Relaxed structures: P63/mmc Co(10-11) on P31c Si3N4(10-10)

4 cells of Co(10-11) on 1 of Si3N4(10-10), with [01-1-1] along [0001]; the film is strained by +2.2% and −5.0% in the plane and +1.5% along its normal. The learned potential PET-MAD placed the film on the substrate, for up to three pairs of terminations. DFT then relaxed up to 6 Å on each side of the interface, with the rest of the substrate held and the rest of the film rigid, and the same atoms of each slab alone.

The interface (Co56N48Si36), relaxed in r2SCAN+rVV10:
140
Lattice="5.6136 0 0 0 7.7442 0 0 0 48" pbc="T T F"
N 0.843 6.242 7.443
N 1.518 1.291 7.626
N 2.784 3.973 8.024
Si 0.678 0.008 8.133
Si 1.839 5.329 8.325
Si 1.753 2.566 8.635
Si 4.159 3.574 9.293
N 0.137 2.799 9.53
N 5.445 0 9.676
N 3.015 2.407 9.832
N 1.544 5.553 9.999
N 4.273 5.07 10.197
Si 5.596 6.179 10.453
Si 5.58 1.431 10.721
Si 2.796 5.232 11.116
Si 2.785 2.238 11.482
N 1.443 1.181 11.695
N 4.348 1.651 11.982
N 2.494 3.848 12.086
N 0.181 6.541 12.14
N 2.994 6.516 12.235
Si 1.587 7.454 12.597
Si 4.447 6.429 13.182
Si 4.447 1.629 13.726
Si 2.806 4.094 13.754
N 4.337 4.9 13.999
N 1.644 0 14.304
N 4.45 0 14.304
N 0.218 2.452 14.325
N 3.025 2.452 14.283
N 1.53 4.9 14.609
Si 1.64 1.629 14.882
Si 5.612 4.094 14.853
Si 1.64 6.429 15.425
Si 4.447 7.431 16.003
N 0.218 6.5 16.417
N 3.025 6.536 16.438
N 5.298 3.872 16.539
N 1.53 1.687 16.615
N 4.337 1.158 16.92
Si 5.612 2.301 17.19
Si 5.612 5.221 17.574
Si 2.806 1.349 17.74
Si 2.806 6.173 18.124
N 1.53 5.03 18.394
N 4.337 5.559 18.7
N 2.491 0 18.775
N 3.025 2.628 18.898
N 0.218 2.664 18.877
Si 1.64 3.558 19.311
Si 4.447 2.557 19.889
Si 4.447 5.501 20.432
Si 2.806 0.222 20.461
N 4.337 1.028 20.705
N 1.644 3.872 21.01
N 4.45 3.872 21.01
N 0.218 6.324 21.031
N 3.025 6.324 20.989
N 1.53 1.028 21.316
Si 5.612 0.222 21.56
Si 1.64 5.501 21.589
Si 1.639 2.559 22.126
Si 4.441 3.559 22.716
N 0.223 2.633 23.12
N 3.013 2.663 23.152
N 5.311 0.007 23.26
N 1.529 5.566 23.311
N 4.332 5.034 23.63
Si 0.005 6.172 23.908
Si 0.027 1.36 24.283
Si 2.803 5.282 24.443
Si 2.771 2.324 24.841
N 1.514 1.167 25.185
N 4.363 1.796 25.371
N 2.423 3.921 25.465
N 0.227 6.458 25.602
N 3.041 6.585 25.56
Si 1.618 7.404 26.173
Si 4.433 6.442 26.59
Si 4.443 1.688 27.075
Si 2.623 4.065 27.161
N 4.616 0.07 27.63
N 3.021 2.452 27.634
N 4.098 5.046 27.58
Co 1.281 7.24 28.62
Co 4.328 3.387 28.917
Co 0.077 1.429 28.991
Co 2.647 5.454 28.966
Co 1.063 3.697 29.201
Co 5.195 5.566 29.246
Co 2.345 1.714 29.276
Co 3.789 7.578 29.346
Co 4.125 1.732 30.91
Co 2.727 3.678 30.885
Co 1.29 5.614 30.925
Co 5.526 7.515 30.913
Co 2.247 0.072 31.09
Co 5.134 3.963 31.131
Co 3.71 5.909 31.148
Co 0.91 2.042 31.189
Co 4.012 0.058 32.778
Co 2.634 1.982 32.799
Co 1.239 3.938 32.816
Co 5.432 5.872 32.815
Co 0.791 0.413 33.086
Co 5.013 2.355 33.087
Co 3.61 4.279 33.061
Co 2.205 6.219 33.078
Co 2.572 0.371 34.705
Co 1.169 2.308 34.705
Co 5.379 4.244 34.705
Co 3.975 6.18 34.705
Co 4.899 0.748 35.024
Co 3.495 2.684 35.024
Co 2.092 4.62 35.024
Co 0.688 6.556 35.024
Co 1.093 0.696 36.618
Co 5.303 2.632 36.618
Co 3.9 4.568 36.618
Co 2.496 6.504 36.618
Co 3.419 1.073 36.937
Co 2.016 3.009 36.937
Co 0.612 4.945 36.937
Co 4.823 6.881 36.937
Co 5.227 1.02 38.531
Co 3.824 2.956 38.531
Co 2.42 4.892 38.531
Co 1.017 6.829 38.531
Co 1.94 1.397 38.85
Co 0.536 3.333 38.85
Co 4.747 5.269 38.85
Co 3.343 7.205 38.85
Co 3.748 1.345 40.444
Co 2.345 3.281 40.444
Co 0.941 5.217 40.444
Co 5.151 7.153 40.444
Co 0.461 1.722 40.763
Co 4.671 3.658 40.763
Co 3.267 5.594 40.763
Co 1.864 7.53 40.763

The strained slab of P63/mmc Co(10-11) alone (Co56), relaxed in r2SCAN+rVV10:
56
Lattice="5.6136 0 0 0 7.7442 0 0 0 25.6" pbc="T T F"
Co 5.464 1.63 6.941
Co 4.061 3.566 6.941
Co 2.658 5.502 6.941
Co 1.254 7.438 6.941
Co 2.513 1.759 7.143
Co 1.11 3.695 7.143
Co 5.32 5.631 7.143
Co 3.917 7.567 7.143
Co 4.13 1.758 8.869
Co 2.726 3.694 8.869
Co 1.323 5.63 8.869
Co 5.533 7.566 8.869
Co 2.344 0.133 9.041
Co 0.94 2.069 9.041
Co 5.151 4.005 9.041
Co 3.747 5.941 9.041
Co 4.044 0.105 10.745
Co 2.64 2.041 10.745
Co 1.237 3.977 10.745
Co 5.447 5.913 10.745
Co 0.827 0.463 11.008
Co 5.037 2.399 11.008
Co 3.634 4.335 11.008
Co 2.231 6.271 11.008
Co 2.593 0.438 12.641
Co 1.19 2.374 12.641
Co 5.4 4.31 12.641
Co 3.997 6.246 12.641
Co 4.92 0.815 12.959
Co 3.516 2.751 12.959
Co 2.113 4.687 12.959
Co 0.71 6.623 12.959
Co 1.114 0.763 14.553
Co 5.324 2.699 14.553
Co 3.921 4.635 14.553
Co 2.518 6.571 14.553
Co 3.441 1.139 14.872
Co 2.037 3.075 14.872
Co 0.634 5.012 14.872
Co 4.844 6.948 14.872
Co 5.248 1.087 16.466
Co 3.845 3.023 16.466
Co 2.442 4.959 16.466
Co 1.038 6.895 16.466
Co 1.961 1.464 16.785
Co 0.558 3.4 16.785
Co 4.768 5.336 16.785
Co 3.365 7.272 16.785
Co 3.769 1.411 18.379
Co 2.366 3.348 18.379
Co 0.962 5.284 18.379
Co 5.173 7.22 18.379
Co 0.482 1.788 18.698
Co 4.692 3.724 18.698
Co 3.289 5.66 18.698
Co 1.885 7.596 18.698

The interface (Co56N48Si36), relaxed in r2SCAN+rVV10:
140
Lattice="5.6136 0 0 0 7.7442 0 0 0 46.08" pbc="T T F"
Si 5.57 0.753 6.923
N 1.598 1.053 7.065
N 2.188 3.832 7.199
N 4.275 1.631 7.395
N 0.08 6.882 7.414
Si 2.639 2.337 7.547
N 2.951 6.314 7.771
Si 1.681 7.311 8.025
Si 2.659 4.718 8.514
Si 4.455 6.425 8.534
Si 4.406 1.581 9.213
N 4.346 4.861 9.21
N 2.893 2.305 9.364
N 0.167 2.429 9.702
N 1.585 7.73 9.694
N 4.462 7.704 9.708
N 1.467 4.974 9.828
Si 5.582 4.106 10.139
Si 1.6 1.611 10.226
Si 1.617 6.413 10.778
Si 4.442 7.4 11.381
N 0.223 6.506 11.8
N 3.018 6.502 11.777
N 1.53 1.687 11.947
N 5.298 3.872 11.872
N 4.337 1.158 12.252
Si 5.612 2.301 12.523
Si 5.612 5.221 12.907
Si 2.806 1.349 13.072
Si 2.806 6.173 13.456
N 1.53 5.03 13.727
N 4.337 5.559 14.032
N 2.491 0 14.107
N 3.025 2.628 14.23
N 0.218 2.664 14.209
Si 1.64 3.558 14.643
Si 4.447 2.557 15.221
Si 2.806 0.222 15.793
Si 4.447 5.501 15.765
N 4.337 1.028 16.038
N 1.644 3.872 16.343
N 4.45 3.872 16.343
N 3.025 6.324 16.322
N 0.218 6.324 16.364
N 1.53 1.028 16.648
Si 5.612 0.222 16.892
Si 1.64 5.501 16.921
Si 1.64 2.557 17.464
Si 4.447 3.558 18.042
N 0.218 2.628 18.456
N 3.025 2.664 18.477
N 5.298 0 18.578
N 1.53 5.559 18.654
N 4.337 5.03 18.959
Si 5.612 6.173 19.229
Si 5.612 1.349 19.613
Si 2.806 5.221 19.779
Si 2.806 2.301 20.163
N 1.53 1.158 20.433
N 4.329 1.684 20.721
N 2.49 3.891 20.829
N 0.211 6.531 20.914
N 3.019 6.512 20.926
Si 1.631 7.423 21.348
Si 4.434 6.479 21.924
Si 4.429 1.692 22.45
Si 2.782 4.167 22.526
N 4.301 4.996 22.806
N 1.615 0.022 23.031
N 4.452 0.057 23.032
N 3.003 2.502 22.988
N 0.185 2.58 22.979
Si 1.577 1.691 23.474
N 1.534 4.968 23.476
Si 5.577 4.184 23.663
Si 1.59 6.524 24.292
Si 4.495 7.471 24.734
N 1.467 1.769 25.182
N 5.135 3.91 25.297
N 0.222 6.649 25.318
N 2.923 6.969 25.33
N 4.334 1.257 25.565
Si 0.003 2.393 25.905
Si 2.672 0.919 26.05
Co 4.632 4.832 26.864
Co 0.308 6.885 27.341
Co 3.002 6.781 27.527
Co 1.62 4.887 27.601
Co 4.487 1.076 27.697
Co 3.139 3.102 27.83
Co 1.581 1.182 27.988
Co 0.152 3.063 28.04
Co 0.182 5.079 29.441
Co 4.527 7.014 29.387
Co 3.023 5.188 29.487
Co 1.547 7.068 29.54
Co 3.148 1.176 29.65
Co 1.74 3.187 29.714
Co 0.083 1.29 29.839
Co 4.284 3.243 29.89
Co 3.122 7.109 31.428
Co 1.735 1.305 31.527
Co 0.309 3.241 31.54
Co 4.501 5.199 31.457
Co 1.423 5.403 31.56
Co 0.015 7.34 31.65
Co 4.188 1.532 31.784
Co 2.802 3.503 31.812
Co 0.313 1.513 33.381
Co 4.523 3.449 33.381
Co 3.12 5.385 33.381
Co 1.716 7.321 33.381
Co 2.639 1.89 33.7
Co 1.236 3.826 33.7
Co 5.446 5.762 33.7
Co 4.043 7.698 33.7
Co 4.447 1.837 35.294
Co 3.044 3.773 35.294
Co 1.64 5.71 35.294
Co 0.237 7.645 35.294
Co 2.563 0.278 35.613
Co 1.16 2.214 35.613
Co 5.37 4.15 35.613
Co 3.967 6.086 35.613
Co 4.371 0.226 37.207
Co 2.968 2.162 37.207
Co 1.565 4.098 37.207
Co 0.161 6.034 37.207
Co 1.084 0.603 37.526
Co 5.294 2.538 37.526
Co 3.891 4.475 37.526
Co 2.487 6.411 37.526
Co 2.892 0.55 39.12
Co 1.489 2.486 39.12
Co 0.085 4.422 39.12
Co 4.295 6.358 39.12
Co 5.218 0.927 39.439
Co 3.815 2.863 39.439
Co 2.412 4.799 39.439
Co 1.008 6.735 39.439
